Relaxed point defects in C5Sc4Ta2 (P2/m)

Each is one defect in a periodic cell, named by the atoms that it adds and removes. Nearby atoms may have rearranged, and its site needn't be the most stable one. Unless it was free, the lattice is the bulk crystal's, which may come from another functional.

O in place of one C atom (C29OSc24Ta12, net moment 1.9 μB), relaxed in r2SCAN:
66
Lattice="-5.5298 0 8.0337 5.5961 0 8.0793 5.5629 9.6448 0.0228" pbc="T T T"
Sc 0.902 1.623 1.396
Sc 3.795 6.438 1.486
C 1.88 0.002 2.759
C -0.905 1.597 2.759
C 1.89 3.212 2.763
C 4.652 4.822 2.803
C 1.881 6.431 2.775
C 4.659 8.052 2.782
Ta 0.022 0.002 4.024
Ta 2.802 1.61 4.041
Ta 0.015 3.217 4.032
Ta 2.802 4.821 4.041
Ta 2.802 8.042 4.041
Ta 5.579 6.432 4.055
C -1.857 0.002 5.294
C 0.946 1.608 5.272
C 3.714 3.212 5.319
C 0.952 4.822 5.279
C 3.723 6.431 5.307
C 6.509 8.041 5.295
Sc -3.749 0.001 6.577
Sc 1.794 0.002 6.608
Sc 1.797 3.198 6.593
Sc 1.808 6.438 6.597
Sc 7.36 6.451 6.616
Sc -0.865 1.608 6.674
Sc 4.7 1.622 6.685
Sc -0.838 4.828 6.66
Sc 4.725 4.821 6.683
Sc 4.697 8.041 6.697
O -5.526 0.003 8.035
C 0.037 0.003 8.058
C 0.038 3.234 8.058
C 5.599 3.174 8.081
C 5.601 6.417 8.081
C 0.036 6.477 8.058
Sc 0.94 1.608 9.442
Sc -1.721 0.002 9.508
Sc 3.823 0.001 9.538
Sc -1.723 3.198 9.523
Sc 3.829 3.211 9.542
Sc 0.912 4.828 9.456
Sc 6.475 4.821 9.479
Sc 3.84 6.452 9.545
Sc 0.936 8.027 9.453
Sc 6.503 8.041 9.465
C 1.931 0.002 10.822
C -0.871 1.608 10.844
C 1.914 3.218 10.832
C 1.923 6.438 10.82
C 4.685 4.827 10.859
C 4.691 8.041 10.867
Ta 0.052 0.002 12.092
Ta 2.835 1.606 12.098
Ta 0.059 3.217 12.083
Ta 2.835 4.828 12.098
Ta 5.621 6.432 12.106
Ta 2.835 8.039 12.097
C 0.985 4.827 13.336
C -1.806 0.002 13.357
C 0.978 1.597 13.357
C 3.756 3.218 13.364
C 3.747 6.437 13.375
C 6.541 8.051 13.379
Sc 1.841 3.211 14.654
Sc 4.733 8.027 14.742
